Relaxed crystal structures

NaC6 (R-3m), relaxed in r2SCAN:
{"group": "R-3m", "cell": {"a": 4.309, "c": 13.575}, "sites": [["Na", "3a", 0, 0, 0], ["C", "18g", 0.3332, 0, 0.5]]}

NaC6 (Pmmm), relaxed in r2SCAN:
{"group": "Pmmm", "cell": {"a": 7.466, "b": 4.303, "c": 4.64}, "sites": [["Na", "2i", 0.2218, 0, 0], ["C", "2n", 0, 0.1674, 0.5], ["C", "2p", 0.5, 0.334, 0.5], ["C", "4z", 0.3342, 0.1678, 0.5], ["C", "4z", 0.1671, 0.3337, 0.5]]}

NaC6 (P-6m2), relaxed in r2SCAN:
{"group": "P-6m2", "cell": {"a": 7.454, "c": 4.753}, "sites": [["Na", "3j", 0.8456, 0.1544, 0], ["C", "1b", 0, 0, 0.5], ["C", "1d", "1/3", "2/3", 0.5], ["C", "1f", "2/3", "1/3", 0.5], ["C", "6m", 0.3339, -0.0008, 0.5], ["C", "3k", 0.1116, 0.8884, 0.5], ["C", "3k", 0.4439, 0.5561, 0.5], ["C", "3k", 0.7774, 0.2226, 0.5]]}

NaC6 (P2/m), relaxed in r2SCAN:
{"group": "P2/m", "cell": {"a": 4.971, "b": 4.633, "c": 6.583, "beta": 100.94}, "sites": [["Na", "2m", 0.8742, 0, 0.2126], ["C", "2n", 0.8603, 0.5, 0.9441], ["C", "2n", 0.3616, 0.5, 0.9442], ["C", "2n", 0.6929, 0.5, 0.2784], ["C", "2n", 0.1952, 0.5, 0.2785], ["C", "2n", 0.5279, 0.5, 0.6102], ["C", "2n", 0.0275, 0.5, 0.6106]]}

KC6 (P6/mmm), relaxed in r2SCAN:
{"group": "P6/mmm", "cell": {"a": 4.304, "c": 5.301}, "sites": [["K", "1a", 0, 0, 0], ["C", "6k", 0.3333, 0, 0.5]]}

NaC6 (Immm), relaxed in r2SCAN:
{"group": "Immm", "cell": {"a": 7.463, "b": 4.305, "c": 9.188}, "sites": [["Na", "4e", 0.2219, 0, 0], ["C", "8l", 0, 0.1666, 0.2418], ["C", "16o", 0.3334, 0.1669, 0.2547]]}

NaC6 (R3m), relaxed in r2SCAN:
{"group": "R3m", "cell": {"a": 7.46, "c": 13.9}, "sites": [["Na", "9b", 0.8469, 0.1531, 0], ["C", "3a", 0, 0, 0.1622], ["C", "3a", 0, 0, 0.497], ["C", "3a", 0, 0, 0.8384], ["C", "18c", 0.3329, -0.0008, 0.166], ["C", "9b", 0.1112, 0.8888, 0.1639], ["C", "9b", 0.444, 0.556, 0.1638], ["C", "9b", 0.7779, 0.2221, 0.1704]]}
